Relaxed crystal structures

ZnGa2Se4 (I-4), relaxed in HSEsol:
{"group": "I-4", "cell": {"a": 5.513, "c": 10.823}, "sites": [["Zn", "2a", 0, 0, 0], ["Ga", "2b", 0, 0, 0.5], ["Ga", "2c", 0, 0.5, 0.25], ["Se", "8g", 0.2663, 0.2411, 0.1334]]}

ZnGa2S4 (I-4), relaxed in HSEsol:
{"group": "I-4", "cell": {"a": 5.27, "c": 10.302}, "sites": [["Zn", "2a", 0, 0, 0], ["Ga", "2b", 0, 0, 0.5], ["Ga", "2c", 0, 0.5, 0.25], ["S", "8g", 0.2611, 0.2483, 0.131]]}

CuGaGeS4 (I-4), relaxed in HSEsol:
{"group": "I-4", "cell": {"a": 5.203, "c": 10.142}, "sites": [["Cu", "2a", 0, 0, 0], ["Ge", "2b", 0, 0, 0.5], ["Ga", "2c", 0, 0.5, 0.25], ["S", "8g", 0.267, 0.2462, 0.1291]]}

BeGaBS4 (I-4), relaxed in HSEsol:
{"group": "I-4", "cell": {"a": 5.05, "c": 9.058}, "sites": [["Be", "2a", 0, 0, 0], ["Ga", "2b", 0, 0, 0.5], ["B", "2c", 0, 0.5, 0.25], ["S", "8g", 0.2127, 0.2586, 0.1375]]}

BeGaBS4 (I-4), relaxed in HSEsol:
{"group": "I-4", "cell": {"a": 4.827, "c": 9.584}, "sites": [["Ga", "2a", 0, 0, 0], ["B", "2b", 0, 0, 0.5], ["Be", "2c", 0, 0.5, 0.25], ["S", "8g", 0.2831, 0.2792, 0.1277]]}

Be5Ga4B6S20 (I-4), relaxed in HSEsol:
{"group": "I-4", "cell": {"a": 10.58, "c": 9.66}, "sites": [["B", "2a", 0, 0, 0], ["B", "2b", 0, 0, 0.5], ["B", "8g", 0.2891, 0.099, -0.0054], ["Ga", "8g", 0.4057, 0.8039, 0.0014], ["Be", "2d", 0, 0.5, 0.75], ["Be", "8g", 0.0973, 0.1959, 0.2479], ["S", "8g", 0.1468, 0.0494, 0.1115], ["S", "8g", 0.58, 0.858, 0.1274], ["S", "8g", 0.2363, 0.7491, 0.1318], ["S", "8g", 0.4521, 0.6316, 0.8735], ["S", "8g", 0.3452, 0.9711, 0.8694]]}

MgGaAlS4 (P4122), relaxed in HSEsol:
{"group": "P4_122", "cell": {"a": 7.145, "c": 10.035}, "sites": [["Mg", "4a", 0, 0.2441, 0], ["Al", "4b", 0.5, 0.2434, 0], ["Ga", "4c", 0.2571, 0.2571, 0.375], ["S", "8d", 0.9892, 0.2608, 0.2517], ["S", "8d", 0.5168, 0.2608, 0.2382]]}

Be5Ga4B6S20 (I-4), relaxed in HSEsol:
{"group": "I-4", "cell": {"a": 11.069, "c": 9.082}, "sites": [["B", "2a", 0, 0, 0], ["Be", "2b", 0, 0, 0.5], ["Be", "8g", 0.2935, 0.1014, -0.0048], ["Ga", "8g", 0.4028, 0.801, 0.0013], ["B", "2d", 0, 0.5, 0.75], ["B", "8g", 0.0923, 0.1948, 0.2438], ["S", "8g", 0.1352, 0.0601, 0.1183], ["S", "8g", 0.56, 0.8654, 0.1387], ["S", "8g", 0.2525, 0.7316, 0.1454], ["S", "8g", 0.4588, 0.6435, 0.8605], ["S", "8g", 0.3356, 0.9571, 0.8617]]}

Be5Ga4B6S20 (I-4), relaxed in HSEsol:
{"group": "I-4", "cell": {"a": 4.957, "c": 45.331}, "sites": [["B", "2a", 0, 0, 0], ["Be", "2b", 0, 0, 0.5], ["Be", "4e", 0, 0, 0.0963], ["Ga", "4e", 0, 0, 0.5981], ["Ga", "4e", 0, 0, 0.199], ["Be", "4e", 0, 0, 0.6992], ["B", "4f", 0, 0.5, 0.0463], ["B", "4f", 0, 0.5, 0.6482], ["B", "2c", 0, 0.5, 0.25], ["S", "8g", 0.2174, 0.2546, 0.0235], ["S", "8g", 0.7772, 0.2618, 0.069], ["S", "8g", 0.7471, 0.7873, 0.1253], ["S", "8g", 0.2856, 0.7545, 0.171], ["S", "8g", 0.2446, 0.2845, 0.2272]]}
